Relaxed crystal structures

Ag8GeS6 (Pna21), relaxed in HSE06:
{"group": "Pna2_1", "cell": {"a": 15.257, "b": 7.578, "c": 10.705}, "sites": [["Ag", "4a", 0.0164, 0.0108, 0], ["Ag", "4a", 0.0621, 0.23, 0.2286], ["Ag", "4a", 0.068, 0.5581, 0.9177], ["Ag", "4a", 0.0872, 0.6006, 0.5834], ["Ag", "4a", 0.1276, 0.2447, 0.7669], ["Ag", "4a", 0.2282, -0.002, 0.9813], ["Ag", "4a", 0.2279, 0.8807, 0.5843], ["Ag", "4a", 0.2408, 0.625, 0.8036], ["Ge", "4a", 0.1239, 0.7313, 0.2442], ["S", "4a", 0.0058, 0.7297, 0.1235], ["S", "4a", 0.1126, 0.8021, 0.7602], ["S", "4a", 0.1248, 0.2595, 0.0019], ["S", "4a", 0.1205, 0.4947, 0.3669], ["S", "4a", 0.1266, 0.9691, 0.367], ["S", "4a", 0.2416, 0.7264, 0.1237]]}

Ag2S (Cmcm), relaxed in HSE06:
{"group": "Cmcm", "cell": {"a": 4.642, "b": 7.268, "c": 7.982}, "sites": [["Ag", "4a", 0, 0, 0], ["Ag", "4c", 0, 0.4508, 0.25], ["S", "4c", 0, 0.8166, 0.25]]}

AgS2 (Pa-3), relaxed in HSE06:
{"group": "Pa-3", "cell": {"a": 6.211}, "sites": [["Ag", "4a", 0, 0, 0], ["S", "8c", 0.4072, 0.4072, 0.4072]]}

Ag2S3 (Fdd2), relaxed in HSE06:
{"group": "Fdd2", "cell": {"a": 12.138, "b": 16.532, "c": 5.113}, "sites": [["Ag", "16b", 0.0385, 0.2066, 0], ["S", "8a", 0, 0, 0.2535], ["S", "16b", 0.1112, 0.058, 0.0101]]}

Ag2HgGeS4 (Pc), relaxed in HSE06:
{"group": "Pc", "cell": {"a": 6.662, "b": 6.942, "c": 10.467, "beta": 129.25}, "sites": [["Ag", "2a", 0, 0.1493, 0], ["Ag", "2a", 0.236, 0.3213, 0.7534], ["Hg", "2a", 0.7311, 0.3156, 0.2413], ["Ge", "2a", 0.4954, 0.1807, 0.4982], ["S", "2a", 0.1626, 0.1852, 0.4995], ["S", "2a", 0.3766, 0.3266, 0.2697], ["S", "2a", 0.6094, 0.1203, 0.9955], ["S", "2a", 0.8296, 0.3277, 0.7269]]}

Ag12HgS6 (R-3), relaxed in HSE06:
{"group": "R-3", "cell": {"a": 8.298, "c": 20.745}, "sites": [["Ag", "18f", 0.0443, 0.2547, 0.1699], ["Ag", "18f", 0.0535, 0.2301, 0.6178], ["Hg", "3a", 0, 0, 0], ["S", "18f", 0.0352, 0.7445, 0.2588]]}

AgHgS (C2/m), relaxed in HSE06:
{"group": "C2/m", "cell": {"a": 6.419, "b": 6.794, "c": 7.513, "beta": 107.69}, "sites": [["Ag", "4e", 0.25, 0.25, 0], ["Hg", "4i", 0.1365, 0, 0.4026], ["S", "4i", 0.395, 0, 0.2274]]}

Hg4GeS6 (Cc), relaxed in HSE06:
{"group": "Cc", "cell": {"a": 12.549, "b": 7.262, "c": 12.574, "beta": 109.76}, "sites": [["Hg", "4a", 0, 0.0657, 0], ["Hg", "4a", 0.1352, 0.3028, 0.3468], ["Hg", "4a", 0.3198, 0.3819, 0.694], ["Hg", "4a", 0.3392, 0.0984, 0.0034], ["Ge", "4a", 0.0665, 0.2289, 0.7544], ["S", "4a", 0.1184, 0.4786, 0.6819], ["S", "4a", 0.1381, 0.2648, 0.9392], ["S", "4a", 0.1372, 0.0175, 0.2032], ["S", "4a", 0.3223, 0.2496, 0.5064], ["S", "4a", 0.381, 0.262, 0.1968], ["S", "4a", 0.4477, 0.2692, 0.8855]]}

GeS2 (I-42d), relaxed in HSE06:
{"group": "I-42d", "cell": {"a": 5.732, "c": 9.014}, "sites": [["Ge", "4a", 0, 0, 0], ["S", "8d", 0.2228, 0.25, 0.125]]}

HgGeS (P21/m), relaxed in HSE06:
{"group": "P2_1/m", "cell": {"a": 5.668, "b": 3.504, "c": 8.536, "beta": 107.61}, "sites": [["Hg", "2e", 0.2259, 0.25, 0.4537], ["Ge", "2e", 0.7445, 0.25, 0.8806], ["S", "2e", 0.198, 0.25, 0.9174]]}

HgS2 (Pa-3), relaxed in HSE06:
{"group": "Pa-3", "cell": {"a": 6.43}, "sites": [["Hg", "4a", 0, 0, 0], ["S", "8c", 0.4076, 0.4076, 0.4076]]}

HgS2 (Pbca), no spin, relaxed in HSE06:
{"group": "Pbca", "cell": {"a": 7.56, "b": 7.313, "c": 5.598}, "sites": [["Hg", "4a", 0, 0, 0], ["S", "8c", 0.4139, 0.4218, 0.3977]]}

HgS2 (Pbca), relaxed in HSE06:
{"group": "Pbca", "cell": {"a": 7.56, "b": 7.313, "c": 5.598}, "sites": [["Hg", "4a", 0, 0, 0], ["S", "8c", 0.4139, 0.4218, 0.3977]]}
